Relaxed structures from a DFT study of one Se atom on free-standing graphene with a six-atom hole (one ring) whose 6 rim atoms are replaced by N

They can include metastable forms, forms that only their symmetry keeps from distorting, and reference structures, such as a clean host or a free molecule. Many lattices were held, and may come from another functional. Learned potentials proposed many of the starting structures, and made any amorphous part.

A sheet (60 C, 6 N and 1 Se atoms, net moment 1 μB), relaxed in r2SCAN+rVV10:
67
Lattice="14.7365 0 0 -7.3683 12.7622 0 0 0 14" pbc="T T F"
N 12.275 1.434 6.922
C 3.612 0.727 7.029
C 6.127 0.702 7.043
C 8.61 0.702 7.04
C 11.122 0.725 6.99
N 2.459 1.436 7.026
C 4.882 1.407 7.043
C 7.367 1.41 7.044
C 9.852 1.405 7.033
N -0.001 2.817 7.025
C 2.458 2.786 7.032
C 4.902 2.827 7.038
C 7.368 2.83 7.042
C 9.834 2.826 7.027
C 12.278 2.786 6.974
C -1.211 3.501 6.981
C 1.208 3.502 7.035
C 3.675 3.538 7.028
C 6.136 3.54 7.039
C 8.598 3.539 7.034
C 11.058 3.538 7.012
C -1.223 4.929 6.991
C 1.223 4.928 7.02
C 3.681 4.957 7.023
C 6.14 4.962 7.032
C 8.596 4.962 7.029
C 11.054 4.956 7.01
C -2.456 5.657 6.997
C -0.002 5.653 7.008
C 2.453 5.656 7.018
C 4.912 5.677 7.026
C 7.366 5.675 7.029
C 9.821 5.677 7.02
C -2.46 7.084 7.005
C -0.001 7.074 7.009
C 2.46 7.083 7.014
C 4.917 7.098 7.019
C 7.367 7.103 7.022
C 9.817 7.099 7.016
C -3.693 7.806 7.012
C -1.232 7.794 7.007
C 1.229 7.794 7.013
C 3.689 7.804 7.013
C 6.145 7.823 7.019
C 8.587 7.824 7.018
C -3.705 9.232 7.016
C -1.233 9.213 7.014
C 1.232 9.213 7.015
C 3.703 9.231 7.008
C 6.202 9.256 7.015
C 8.532 9.259 7.018
C -2.472 9.93 7.016
C -0.002 9.923 7.018
C 2.469 9.929 7.012
N 7.365 9.927 7.018
C -4.925 9.999 7.017
C 4.919 9.997 7.006
N -4.92 11.343 7.013
C -2.481 11.349 7.024
C -0.001 11.343 7.027
C 2.48 11.347 7.013
N 4.918 11.341 6.99
C -3.756 12.019 7.02
C -1.241 12.05 7.033
C 1.237 12.05 7.028
C 3.752 12.017 6.99
Se -0.01 0.895 7.078

A sheet (60 C, 6 N and 1 Se atoms, net moment 0.9 μB), relaxed in r2SCAN+rVV10:
67
Lattice="14.7365 0 0 -7.3683 12.7622 0 0 0 14" pbc="T T F"
C 3.618 0.741 0.001
C 6.122 0.71 0.001
C 8.586 0.707 0.001
C 11.04 0.7 0.001
N 12.261 1.348 0.001
N 2.458 1.417 0.002
C 4.885 1.415 0.001
C 7.352 1.419 0.001
C 9.814 1.412 0.001
N 0.011 2.807 0.002
C 2.46 2.76 0.002
C 4.903 2.833 0.001
C 7.366 2.838 0.001
C 9.832 2.828 0.001
C 12.326 2.751 0.001
C -1.165 3.483 0.002
C 1.177 3.486 0.002
C 3.67 3.532 0.002
C 6.138 3.549 0.001
C 8.606 3.544 0.001
C 11.092 3.499 0.001
C -1.218 4.927 0.002
C 1.229 4.93 0.002
C 11.074 4.935 0.001
C 3.685 4.96 0.002
C 6.143 4.972 0.001
C 8.603 4.969 0.001
C 0.005 5.647 0.002
C -2.444 5.651 0.001
C 2.457 5.664 0.002
C 4.913 5.681 0.002
C 7.373 5.686 0.002
C 9.835 5.667 0.002
C -2.454 7.082 0.001
C 0.005 7.078 0.001
C 2.468 7.095 0.002
C 4.924 7.113 0.002
C 7.373 7.116 0.002
C 9.825 7.1 0.002
C -3.685 7.805 0.002
C -1.228 7.791 0.002
C 1.232 7.793 0.001
C 3.703 7.826 0.002
C 6.147 7.836 0.002
C 8.594 7.835 0.002
C -3.7 9.231 0.002
C -1.231 9.214 0.001
C 1.236 9.218 0.001
C 3.721 9.26 0.001
C 6.201 9.278 0.002
C 8.543 9.282 0.002
C -2.468 9.931 0.001
C -0.005 9.924 0.001
C 2.46 9.933 0.001
C -4.914 10.005 0.002
C 4.952 10.006 0.002
N 7.371 9.959 0.002
C -2.483 11.35 0.001
C -0.016 11.343 0.001
C 2.445 11.348 0.001
N -4.911 11.35 0.002
N 4.889 11.408 0.001
C -3.752 12.024 0.001
C -1.249 12.053 0.001
C 1.215 12.055 0.001
C 3.67 12.059 0.001
Se 6.351 12.747 0.002

A sheet (60 C, 6 N and 1 Se atoms, net moment 1 μB), relaxed in r2SCAN+rVV10:
67
Lattice="14.7365 0 0 -7.3683 12.7622 0 0 0 14" pbc="T T F"
C 3.624 0.749 0.002
C 6.143 0.712 0.002
C 8.627 0.709 0.001
C 11.142 0.731 0.002
N 2.459 1.423 0.002
C 4.898 1.412 0.002
C 7.382 1.415 0.001
C 9.865 1.407 0.002
N 12.315 1.409 0.002
N 0.01 2.836 0.002
C 2.455 2.763 0.002
C 4.909 2.829 0.001
C 7.382 2.833 0.001
C 9.854 2.827 0.002
C 12.313 2.76 0.002
C -1.156 3.508 0.002
C 1.173 3.504 0.002
C 3.672 3.525 0.001
C 6.147 3.541 0.001
C 8.615 3.543 0.001
C 11.087 3.528 0.002
C -1.218 4.944 0.002
C 1.224 4.938 0.001
C 3.681 4.946 0.001
C 6.146 4.959 0.001
C 8.609 4.965 0.001
C 11.066 4.959 0.002
C -2.447 5.671 0.002
C 0.003 5.662 0.001
C 2.451 5.656 0.001
C 4.909 5.658 0.001
C 7.376 5.681 0.001
C 9.831 5.685 0.001
C -2.457 7.096 0.001
C 0.001 7.09 0.001
C 2.452 7.076 0.001
C 4.909 7.081 0.001
C 7.371 7.099 0.001
C 9.816 7.121 0.001
C -3.692 7.821 0.001
C -1.23 7.805 0.001
C 1.229 7.797 0.001
C 3.685 7.788 0.001
C 6.135 7.793 0.001
C 8.581 7.855 0.001
C -3.706 9.243 0.002
C -1.231 9.228 0.001
C 1.239 9.224 0.001
C 3.689 9.205 0.001
C 6.131 9.208 0.001
C 8.551 9.296 0.002
C -2.471 9.944 0.002
C 0.003 9.934 0.001
C 2.47 9.928 0.001
C 4.916 9.91 0.001
N 7.304 9.941 0.001
C -4.93 10.011 0.002
N 4.965 11.292 0.001
N -4.93 11.366 0.003
C -2.481 11.362 0.002
C 0.015 11.352 0.001
C 2.519 11.354 0.001
Se 6.864 11.88 0.002
C -3.759 12.04 0.002
C 3.783 12.049 0.001
C -1.231 12.059 0.002
C 1.266 12.057 0.001
